Relaxed structures from a DFT study of an adlayer of Me-amd on Si-terminated NiSi2(111)

They can include metastable forms and reference structures, such as a clean host or a free molecule. Learned potentials proposed many of the starting structures, and made any amorphous part.

A slab (C32H72N16Ni48Si96), relaxed in rev-vdW-DF2 with the first 72 atoms held:
264
Lattice="13.3188 0 0 -6.6594 11.5344 0 0 0 30" pbc="T T F"
Si 2.22 0 6
Si 8.879 0 6
Si -1.11 1.922 6
Si 5.549 1.922 6
Si 2.22 3.845 6
Si 8.879 3.845 6
Si -1.11 5.767 6
Si 5.55 5.767 6
Si -4.44 7.69 6
Si 2.22 7.69 6
Si -1.11 9.612 6
Si 5.55 9.612 6
Ni 4.44 0 6.785
Ni 11.099 0 6.785
Ni 1.11 1.922 6.785
Ni 7.769 1.922 6.785
Ni -2.22 3.845 6.785
Ni 4.44 3.845 6.785
Ni 1.11 5.767 6.785
Ni 7.769 5.767 6.785
Ni -2.22 7.69 6.785
Ni 4.44 7.69 6.785
Ni -5.549 9.612 6.785
Ni 1.11 9.612 6.785
Si 0 0 7.57
Si 6.659 0 7.57
Si 3.33 1.922 7.57
Si 9.989 1.922 7.57
Si 0 3.845 7.57
Si 6.659 3.845 7.57
Si -3.33 5.767 7.57
Si 3.33 5.767 7.57
Si 0 7.69 7.57
Si 6.659 7.69 7.57
Si -3.33 9.612 7.57
Si 3.33 9.612 7.57
Si 4.44 0 9.139
Si 11.099 0 9.139
Si 1.11 1.922 9.139
Si 7.769 1.922 9.139
Si -2.22 3.845 9.139
Si 4.44 3.845 9.139
Si 1.11 5.767 9.139
Si 7.769 5.767 9.139
Si -2.22 7.69 9.139
Si 4.44 7.69 9.139
Si -5.549 9.612 9.139
Si 1.11 9.612 9.139
Ni 0 0 9.924
Ni 6.659 0 9.924
Ni 3.33 1.922 9.924
Ni 9.989 1.922 9.924
Ni 0 3.845 9.924
Ni 6.659 3.845 9.924
Ni -3.33 5.767 9.924
Ni 3.33 5.767 9.924
Ni 0 7.69 9.924
Ni 6.659 7.69 9.924
Ni -3.33 9.612 9.924
Ni 3.33 9.612 9.924
Si 2.22 0 10.709
Si 8.879 0 10.709
Si -1.11 1.922 10.709
Si 5.549 1.922 10.709
Si 2.22 3.845 10.709
Si 8.879 3.845 10.709
Si -1.11 5.767 10.709
Si 5.55 5.767 10.709
Si -4.44 7.69 10.709
Si 2.22 7.69 10.709
Si -1.11 9.612 10.709
Si 5.55 9.612 10.709
Si 6.682 0.031 12.292
Si 13.303 0.006 12.294
Si 3.363 1.924 12.289
Si 9.988 1.922 12.289
Si 0.012 3.846 12.283
Si 6.658 3.862 12.304
Si 3.349 5.795 12.303
Si 9.978 5.759 12.292
Si 0.032 7.71 12.288
Si 6.66 7.701 12.312
Si -3.314 9.61 12.289
Si 3.335 9.63 12.304
Ni 8.875 0.012 13.038
Ni 2.256 3.829 13.012
Ni 8.87 3.818 13.023
Ni -1.115 5.775 12.989
Ni -1.067 9.62 13.01
Ni -4.453 11.526 13.011
Ni -1.111 1.941 13.064
Ni 5.577 1.951 13.086
Ni 5.541 5.787 13.056
Ni -4.421 7.693 13.071
Ni 2.24 7.731 13.105
Ni 5.541 9.619 13.058
Si 1.119 5.756 13.7
Si -2.211 11.528 13.721
Si 1.132 1.918 13.825
Si 7.767 5.732 13.818
Si -2.175 7.701 13.834
Si 11.069 -0.001 13.869
Si 4.465 3.858 13.943
Si 11.069 3.872 13.86
Si 7.746 9.612 13.867
Si 7.792 1.91 13.993
Si 4.464 7.7 13.987
Si 1.129 9.662 13.961
Si -1.09 1.979 15.421
Si 2.283 3.822 15.431
Si -1.069 5.801 15.391
Si -1.059 9.656 15.443
Si -4.443 11.517 15.416
Si 8.875 0.038 15.532
Si 8.88 3.782 15.511
Si -4.396 7.698 15.455
Si 5.597 1.963 15.579
Si 5.556 5.77 15.567
Si 2.284 7.778 15.564
Si 5.525 9.631 15.555
Ni 1.163 5.739 15.899
Ni -2.238 11.532 15.926
Ni 11.086 0.025 16.128
Ni 1.127 1.914 16.11
Ni -2.224 3.966 16.149
Ni 7.784 5.719 16.051
Ni -2.113 7.723 16.111
Ni -5.547 9.608 16.164
Ni 7.753 1.919 16.329
Ni 4.468 3.856 16.259
Ni 4.469 7.726 16.329
Ni 1.107 9.674 16.276
Si 0.05 3.884 16.816
Si 13.284 0.035 16.924
Si 3.37 1.806 16.91
Si 9.887 5.912 16.949
Si 0.18 7.569 16.905
Si -3.301 9.62 16.871
Si 3.214 5.771 16.993
Si 6.809 7.604 16.983
Si 6.384 0.009 17.171
Si 10.493 1.973 17.195
Si 6.825 3.949 17.285
Si 3.314 9.776 17.314
H 5.283 2.454 18.497
N 0.637 7.146 18.617
N 12.928 0.082 18.728
H 8.755 0.643 18.703
N 3.408 1.196 18.651
N 11.739 2.1 18.74
N 2.538 5.693 18.724
N -3.703 6.647 18.653
N 7.304 7.23 18.726
H -1.647 6.296 18.787
H 6.721 9.597 18.799
H 1.93 2.653 18.925
N -1.209 11.46 18.855
H 10.766 3.936 18.983
H 5.283 6.966 19.047
H 3.46 7.773 19.048
H -0.707 8.704 18.964
N 6.65 3.895 19.106
H 4.405 4.869 19.153
C 1.409 6.216 19.241
N 3.237 9.84 19.152
C 4.216 0.312 19.276
C 8.533 7.11 19.28
C 12.418 1.144 19.384
C 5.778 2.755 19.42
C -2.473 6.601 19.442
C 2.339 1.791 19.475
C -1.825 3.317 19.516
C 0.097 8.183 19.506
C 6.633 10.431 19.504
H 0.618 10.748 19.545
H 1.517 1.084 19.604
H -0.892 3.892 19.642
C 9.159 0.645 19.723
C 3.462 5.065 19.68
C 6.174 7.158 19.651
H 0.9 8.896 19.701
H 9.846 1.488 19.825
H 6.385 1.928 19.802
C 3.386 8.543 19.819
H -2.235 7.58 19.865
H -5.702 10.535 19.995
C -0.355 10.998 19.966
H 3.096 4.116 20.087
C 3.136 10.873 20.101
H 4.997 2.972 20.162
H 6.014 8.092 20.198
C 7.356 4.191 20.292
N 8.64 4.286 20.347
H -2.561 5.874 20.259
H 5.858 10.213 20.254
H 8.334 0.867 20.411
H 6.294 6.339 20.366
H 2.728 2.103 20.463
H 11.076 3.091 20.504
H 3.655 5.747 20.525
H -0.279 7.843 20.482
H 2.535 8.36 20.496
H 4.269 8.531 20.464
H -0.738 10.116 20.49
C 1.02 5.835 20.625
H -3.992 8.555 20.597
C -2.882 11.333 20.613
H 6.406 0.258 20.723
H -0.076 5.809 20.712
C 8.718 7.638 20.68
H -2.596 10.279 20.728
H -3.96 11.429 20.761
C -0.625 1.298 20.859
H 1.433 4.864 20.91
H -0.058 2.227 21.032
H 7.775 7.908 21.159
H -0.043 0.469 21.269
H 5.445 4.491 21.333
H 9.266 6.956 21.336
N 3.508 10.595 21.308
H 4.291 0.372 21.429
H 11.763 1.38 21.434
H 1.333 6.607 21.397
C 6.493 4.256 21.542
H 10.302 4.537 21.626
C 9.216 4.384 21.686
H 9.667 1.009 22.136
H 6.481 3.279 22.061
H 6.883 5.005 22.244
H 9.048 3.451 22.258
H 8.812 5.203 22.306
C 3.249 11.496 22.404
H 1.492 3.479 22.47
N 3.414 2.672 22.565
H 3.496 7.39 22.74
N 1.494 7.951 22.687
N -0.756 8.369 22.662
H -2.824 8.63 22.693
N 5.317 1.423 22.779
H 2.401 11.109 22.997
H 0.137 11.515 23.032
H 4.119 11.509 23.081
C 2.321 3.38 23.191
C 0.397 8.359 23.333
C 4.365 2.169 23.352
C 2.735 7.833 23.405
C -1.958 8.764 23.359
H 2.585 4.415 23.502
C 6.308 0.785 23.609
H 3.146 8.808 23.74
H -1.961 9.832 23.667
H 7.119 1.479 23.93
H 1.902 2.877 24.086
H 2.671 7.188 24.307
H -2.162 8.169 24.274
H 5.911 0.321 24.535
C 0.498 8.773 24.795
C 4.374 2.438 24.852
H 1.368 9.428 24.954
H 3.945 3.421 25.085
H -0.394 9.297 25.153
H 5.39 2.403 25.263
H 3.776 1.685 25.394
H 0.65 7.886 25.433

A slab (C32H72N16Ni48Si96), relaxed in rev-vdW-DF2 with the first 72 atoms held:
264
Lattice="13.3188 0 0 -6.6594 11.5344 0 0 0 30" pbc="T T F"
Si 2.22 0 6
Si 8.879 0 6
Si -1.11 1.922 6
Si 5.549 1.922 6
Si 2.22 3.845 6
Si 8.879 3.845 6
Si -1.11 5.767 6
Si 5.55 5.767 6
Si -4.44 7.69 6
Si 2.22 7.69 6
Si -1.11 9.612 6
Si 5.55 9.612 6
Ni 4.44 0 6.785
Ni 11.099 0 6.785
Ni 1.11 1.922 6.785
Ni 7.769 1.922 6.785
Ni -2.22 3.845 6.785
Ni 4.44 3.845 6.785
Ni 1.11 5.767 6.785
Ni 7.769 5.767 6.785
Ni -2.22 7.69 6.785
Ni 4.44 7.69 6.785
Ni -5.549 9.612 6.785
Ni 1.11 9.612 6.785
Si 0 0 7.57
Si 6.659 0 7.57
Si 3.33 1.922 7.57
Si 9.989 1.922 7.57
Si 0 3.845 7.57
Si 6.659 3.845 7.57
Si -3.33 5.767 7.57
Si 3.33 5.767 7.57
Si 0 7.69 7.57
Si 6.659 7.69 7.57
Si -3.33 9.612 7.57
Si 3.33 9.612 7.57
Si 4.44 0 9.139
Si 11.099 0 9.139
Si 1.11 1.922 9.139
Si 7.769 1.922 9.139
Si -2.22 3.845 9.139
Si 4.44 3.845 9.139
Si 1.11 5.767 9.139
Si 7.769 5.767 9.139
Si -2.22 7.69 9.139
Si 4.44 7.69 9.139
Si -5.549 9.612 9.139
Si 1.11 9.612 9.139
Ni 0 0 9.924
Ni 6.659 0 9.924
Ni 3.33 1.922 9.924
Ni 9.989 1.922 9.924
Ni 0 3.845 9.924
Ni 6.659 3.845 9.924
Ni -3.33 5.767 9.924
Ni 3.33 5.767 9.924
Ni 0 7.69 9.924
Ni 6.659 7.69 9.924
Ni -3.33 9.612 9.924
Ni 3.33 9.612 9.924
Si 2.22 0 10.709
Si 8.879 0 10.709
Si -1.11 1.922 10.709
Si 5.549 1.922 10.709
Si 2.22 3.845 10.709
Si 8.879 3.845 10.709
Si -1.11 5.767 10.709
Si 5.55 5.767 10.709
Si -4.44 7.69 10.709
Si 2.22 7.69 10.709
Si -1.11 9.612 10.709
Si 5.55 9.612 10.709
Si 0.019 0.017 12.305
Si 6.656 0.023 12.288
Si 3.327 1.949 12.292
Si 9.992 1.926 12.281
Si 0.008 3.851 12.282
Si 6.641 3.87 12.292
Si -3.333 5.791 12.288
Si 3.349 5.784 12.305
Si 0.003 7.693 12.281
Si 6.657 7.716 12.292
Si -3.348 9.637 12.292
Si 3.337 9.618 12.282
Ni 8.892 -0.001 13.045
Ni 12.201 1.922 13.039
Ni 2.218 3.871 13.041
Ni 8.866 3.861 12.989
Ni -1.097 5.766 13.045
Ni 2.212 7.689 13.039
Ni -1.123 9.628 12.99
Ni 5.548 9.638 13.041
Ni 2.244 0.03 13.102
Ni 5.533 1.939 13.066
Ni 5.573 5.797 13.102
Ni 8.863 7.707 13.066
Si 7.762 1.922 13.797
Si 11.094 3.848 13.817
Si -2.227 7.689 13.797
Si 1.105 9.615 13.817
Si 4.462 0.013 13.944
Si 11.096 0.009 13.92
Si 1.1 1.957 13.879
Si 4.436 3.869 13.89
Si 1.107 5.776 13.92
Si 7.792 5.78 13.944
Si 4.43 7.724 13.878
Si -5.553 9.636 13.89
Si 8.879 3.85 15.312
Si -1.11 9.617 15.313
Si 2.235 0.08 15.546
Si -1.097 1.912 15.464
Si 5.581 1.927 15.521
Si 2.255 3.926 15.47
Si -1.156 5.76 15.475
Si 5.564 5.847 15.546
Si -4.408 7.694 15.521
Si 2.233 7.679 15.464
Si 5.585 9.693 15.47
Si 2.174 11.527 15.475
Ni 7.814 1.986 16.04
Ni -2.175 7.754 16.041
Ni 11.03 3.786 16.093
Ni 1.041 9.553 16.093
Ni 11.144 0.021 16.223
Ni 1.101 2.028 16.155
Ni 4.458 3.949 16.167
Ni 1.154 5.788 16.223
Ni 4.431 7.795 16.155
Ni -5.531 9.716 16.167
Ni 7.887 5.74 16.302
Ni -2.102 11.507 16.302
Si 3.35 1.999 16.828
Si 6.679 7.766 16.828
Si 9.951 1.883 16.873
Si 6.686 3.818 16.896
Si -0.144 3.94 16.946
Si -0.038 7.65 16.874
Si -3.304 9.586 16.896
Si 3.186 9.707 16.945
Si -0.017 0.175 17.26
Si 3.313 5.941 17.26
Si 9.719 4.82 17.644
Si -0.269 10.586 17.645
H 2.457 0.089 18.359
H 5.788 5.854 18.357
H 4.915 2.398 18.75
H 1.607 3.444 18.711
N 6.604 3.62 18.734
N -0.313 4.275 18.741
H 4.94 9.21 18.708
N -3.386 9.39 18.735
N 3.019 10.04 18.74
H 8.244 8.168 18.751
N -2.375 5.486 18.922
N 0.957 11.25 18.924
N 0.462 0.36 19.016
N 8.919 3.813 19.027
N 3.793 6.126 19.015
N -1.071 9.581 19.029
C 1.908 0.536 19.193
H 5.997 0.963 19.235
H 4.561 4.059 19.179
C 5.239 6.301 19.192
H 9.32 6.729 19.234
H -5.429 9.829 19.179
H 2.186 1.6 19.274
C 5.304 3.264 19.306
H 5.518 7.365 19.273
C -4.686 9.034 19.307
H 10.763 2.821 19.359
C -1.218 4.981 19.429
H 0.771 8.586 19.363
C 2.114 10.744 19.43
C 7.66 3.755 19.526
C 0.919 3.875 19.453
C -2.331 9.525 19.527
C 4.252 9.639 19.451
C 6.841 0.576 19.814
C -3.153 6.345 19.812
C 9.881 3.155 19.918
H 1.405 4.747 19.904
C -0.11 8.923 19.921
H 4.737 10.512 19.902
H 2.258 0.065 20.119
H 5.588 5.829 20.117
H 7.446 1.417 20.161
H 0.726 3.126 20.232
H -2.551 7.188 20.158
H 4.06 8.89 20.229
C -0.183 0.525 20.277
H 9.434 2.247 20.341
C 3.149 6.292 20.276
H -0.559 8.016 20.345
H 5.388 2.98 20.359
N 2.203 7.144 20.45
H -4.603 8.751 20.36
N 12.188 1.374 20.45
H 6.426 0.051 20.693
H 9.753 5.819 20.692
H 10.215 3.793 20.751
H 0.224 9.561 20.753
H 9.877 0.274 20.905
C -0.874 5.253 20.866
H -0.11 6.044 20.902
C 2.458 11.013 20.868
C 7.475 3.828 21.029
C -2.515 9.6 21.03
H 4.327 4.653 21.124
H -5.661 10.422 21.125
H 4.066 1.124 21.234
H 7.418 6.879 21.219
H 6.598 4.442 21.269
H -3.394 10.211 21.27
H -0.407 4.38 21.356
C 3.686 5.479 21.434
H 2.929 10.141 21.354
C -6.304 11.247 21.435
H 7.33 2.85 21.514
H 8.348 4.298 21.495
H -1.728 5.575 21.467
H -2.657 8.622 21.516
H -1.644 10.072 21.496
H 1.602 11.33 21.469
C 11.764 1.563 21.84
C 1.778 7.333 21.84
H 10.887 2.22 21.885
H 0.904 7.992 21.885
H 2.842 5.037 21.983
H 6.171 10.803 21.983
H 0.913 0.378 22.117
N 2.529 2.23 22.093
H 4.246 6.143 22.116
N 5.886 7.992 22.077
C 3.806 1.583 22.205
C 7.156 7.331 22.191
H 11.506 0.627 22.365
H -0.74 2.062 22.403
H 1.516 6.397 22.364
H 2.595 7.828 22.403
H 4.646 2.267 22.475
H 8 8.006 22.473
H 7.177 6.508 22.944
H 3.839 0.766 22.964
N 0.901 3.529 23.035
N 4.259 9.289 23.023
C 5.426 8.653 23.144
C 2.073 2.904 23.154
H -0.611 4.682 23.883
H 2.748 10.44 23.877
H 3.85 3.49 24.244
C 0.362 4.245 24.166
C 3.716 9.993 24.16
H 7.2 9.204 24.257
C 2.901 2.96 24.431
C 6.242 8.683 24.429
H 0.998 5.087 24.513
H 4.356 10.826 24.523
H 3.17 1.947 24.769
H 6.496 7.663 24.756
H 3.519 9.344 25.04
H 0.175 3.607 25.055
H 2.391 3.47 25.255
H 5.731 9.188 25.255

A slab (C32H72N16Ni48Si96), relaxed in rev-vdW-DF2 with the first 72 atoms held:
264
Lattice="13.3188 0 0 -6.6594 11.5344 0 0 0 30" pbc="T T F"
Si 2.22 0 6
Si 8.879 0 6
Si -1.11 1.922 6
Si 5.549 1.922 6
Si 2.22 3.845 6
Si 8.879 3.845 6
Si -1.11 5.767 6
Si 5.55 5.767 6
Si -4.44 7.69 6
Si 2.22 7.69 6
Si -1.11 9.612 6
Si 5.55 9.612 6
Ni 4.44 0 6.785
Ni 11.099 0 6.785
Ni 1.11 1.922 6.785
Ni 7.769 1.922 6.785
Ni -2.22 3.845 6.785
Ni 4.44 3.845 6.785
Ni 1.11 5.767 6.785
Ni 7.769 5.767 6.785
Ni -2.22 7.69 6.785
Ni 4.44 7.69 6.785
Ni -5.549 9.612 6.785
Ni 1.11 9.612 6.785
Si 0 0 7.57
Si 6.659 0 7.57
Si 3.33 1.922 7.57
Si 9.989 1.922 7.57
Si 0 3.845 7.57
Si 6.659 3.845 7.57
Si -3.33 5.767 7.57
Si 3.33 5.767 7.57
Si 0 7.69 7.57
Si 6.659 7.69 7.57
Si -3.33 9.612 7.57
Si 3.33 9.612 7.57
Si 4.44 0 9.139
Si 11.099 0 9.139
Si 1.11 1.922 9.139
Si 7.769 1.922 9.139
Si -2.22 3.845 9.139
Si 4.44 3.845 9.139
Si 1.11 5.767 9.139
Si 7.769 5.767 9.139
Si -2.22 7.69 9.139
Si 4.44 7.69 9.139
Si -5.549 9.612 9.139
Si 1.11 9.612 9.139
Ni 0 0 9.924
Ni 6.659 0 9.924
Ni 3.33 1.922 9.924
Ni 9.989 1.922 9.924
Ni 0 3.845 9.924
Ni 6.659 3.845 9.924
Ni -3.33 5.767 9.924
Ni 3.33 5.767 9.924
Ni 0 7.69 9.924
Ni 6.659 7.69 9.924
Ni -3.33 9.612 9.924
Ni 3.33 9.612 9.924
Si 2.22 0 10.709
Si 8.879 0 10.709
Si -1.11 1.922 10.709
Si 5.549 1.922 10.709
Si 2.22 3.845 10.709
Si 8.879 3.845 10.709
Si -1.11 5.767 10.709
Si 5.55 5.767 10.709
Si -4.44 7.69 10.709
Si 2.22 7.69 10.709
Si -1.11 9.612 10.709
Si 5.55 9.612 10.709
Si -3.337 5.779 12.246
Si 6.674 0.021 12.305
Si 13.297 0.026 12.296
Si 3.304 1.914 12.303
Si 10.009 1.951 12.309
Si -0.001 3.874 12.294
Si 6.641 3.853 12.288
Si 3.336 5.775 12.315
Si 0.016 7.719 12.264
Si 6.655 7.72 12.28
Si 3.344 9.634 12.294
Si -3.332 9.662 12.273
Ni -4.41 7.72 12.935
Ni 8.858 3.882 13.048
Ni -1.143 5.832 13.018
Ni -1.109 9.618 13.018
Ni 8.915 0.027 13.062
Ni 5.533 1.926 13.064
Ni -1.085 1.966 13.102
Ni 2.212 3.833 13.066
Ni 5.563 5.796 13.059
Ni 2.228 7.711 13.067
Ni 5.547 9.629 13.08
Ni -4.495 11.533 13.117
Si 1.071 5.767 13.743
Si 7.78 1.954 13.809
Si -2.241 3.9 13.774
Si 1.098 9.653 13.842
Si -2.255 11.516 13.826
Si 11.139 0.016 13.941
Si 4.422 3.868 13.87
Si 7.779 5.799 13.867
Si 4.453 7.719 13.891
Si 7.743 9.589 13.915
Si 1.131 1.915 14.048
Si -2.195 7.728 13.951
Si -4.373 7.67 15.151
Si 5.516 1.942 15.444
Si 2.172 7.729 15.43
Si -1.119 9.621 15.433
Si 8.924 0.042 15.478
Si -1.022 1.937 15.517
Si 8.915 3.958 15.518
Si -1.222 5.841 15.474
Si 5.557 5.803 15.475
Si 2.186 3.81 15.559
Si 5.567 9.645 15.557
Si -4.595 11.474 15.585
Ni -2.15 3.813 15.997
Ni 1.007 5.745 15.951
Ni 7.763 1.975 16.056
Ni 1.092 9.681 16.131
Ni -2.279 11.47 16.063
Ni 4.411 3.884 16.173
Ni 7.776 5.896 16.185
Ni 4.375 7.702 16.184
Ni 7.752 9.319 16.203
Ni 11.182 0.059 16.288
Ni -2.28 7.846 16.363
Ni 1.158 1.887 16.501
Si 6.547 0.096 16.845
Si 3.138 5.851 16.814
Si 10.011 1.985 16.88
Si 6.661 3.901 16.882
Si 3.299 9.655 16.91
Si 0.139 7.654 16.951
Si 3.593 1.802 17.13
Si 0.027 3.874 17.101
Si -3.569 9.861 17.149
Si 6.482 7.581 17.212
Si 8.992 7.426 17.562
H -2.37 4.799 17.732
Si -0.336 0.59 17.751
H 8.943 4.096 18.447
H 8.542 0.109 18.518
H -1.656 6.205 18.508
N 6.495 0.569 18.621
C -1.815 5.122 18.635
N 2.612 5.921 18.585
H 5.281 9.392 18.622
N 10.064 2.334 18.678
N 0.852 7.527 18.703
N -0.566 4.391 18.764
N 6.902 10.691 18.844
N 4.33 1.552 18.892
H 2.818 3.896 18.86
H 4.357 4.775 18.949
H 4.306 7.397 18.95
H -0.353 9.209 18.93
N -4.053 10.418 18.898
N 6.373 7.299 19.053
H -1.987 10.434 19.113
H 8.011 2.785 19.172
C 9.004 3.253 19.153
C 3.296 4.803 19.235
C 7.762 0.225 19.282
N 12.154 1.396 19.343
C 1.81 6.758 19.271
C 5.508 1.099 19.375
H 2.381 2.16 19.396
N 8.684 7.263 19.377
C 5.664 10.087 19.378
H -2.484 4.927 19.473
C -5.258 10.417 19.5
H 4.872 10.824 19.541
C 10.912 1.838 19.607
C 0.159 8.482 19.574
C 5.069 7.217 19.71
C -2.862 10.22 19.737
H -2.605 7.161 19.792
H 1.038 10.813 19.826
C 3.314 1.872 19.894
C 7.43 7.14 19.867
H 8.074 1.002 19.982
C -0.071 4.344 20.061
H -2.778 9.187 20.084
H 9.216 3.656 20.155
H 4.94 6.226 20.155
H -0.597 7.992 20.21
H 0.855 9.019 20.227
H 0.68 1.162 20.303
H 3.201 4.809 20.321
C -3.548 7.015 20.323
H 5.812 9.567 20.325
N 0.973 3.65 20.36
H 3.085 1.014 20.543
H 3.628 2.702 20.536
H 4.954 7.962 20.511
C -0.378 1.156 20.568
H -2.843 10.87 20.619
H 9.717 6.001 20.749
C 2.064 6.987 20.74
H -1.085 6.134 20.756
C 5.786 1.183 20.851
H 2.506 7.998 20.874
C 10.418 1.734 21.031
C -5.265 10.143 20.984
H 12.666 0.217 21.071
H 9.355 1.965 21.124
H 6.429 2.07 21.073
C -0.846 5.125 21.108
H 6.317 0.292 21.208
H 2.782 6.287 21.169
H -3.571 7.714 21.173
H -4.636 9.285 21.238
H -0.532 1.967 21.28
H 7.1 5.623 21.339
C 7.22 6.754 21.275
H 1.146 6.953 21.339
H 10.589 0.698 21.386
H -1.805 4.646 21.366
H 7.061 9.99 21.431
H 4.886 1.301 21.455
H -4.818 11.015 21.495
H 4.902 4.119 21.588
H 10.926 2.417 21.724
C 1.376 3.53 21.749
H 6.329 7.225 21.704
H 1.525 10.831 21.805
H 1.959 2.606 21.882
H 8.073 6.974 21.921
H -0.265 5.226 22.029
N 6.905 3.942 22.106
H 2.028 4.361 22.082
N 3.371 9.934 22.155
H 0.543 3.471 22.472
C 5.517 4.042 22.501
C 2.04 10.278 22.603
N 9.107 4.194 22.734
N 5.501 9.285 22.756
H 1.396 9.399 22.846
H 5.125 3.168 23.067
C 7.841 3.99 23.075
H 5.285 4.939 23.117
C 4.222 9.485 23.085
H -2.248 4.475 23.412
H 7.446 8.911 23.423
H 2.013 10.932 23.5
C 10.079 4.206 23.807
C 6.414 8.897 23.809
H 6.246 7.868 24.198
H 10.199 3.22 24.308
C 7.455 3.84 24.542
H 2.684 8.927 24.538
C 3.743 9.211 24.509
H 9.856 4.936 24.613
H 6.431 3.475 24.678
H 6.394 9.571 24.69
H 4.322 8.409 24.983
H 8.135 3.146 25.056
H 7.537 4.808 25.067
H 3.856 10.108 25.14
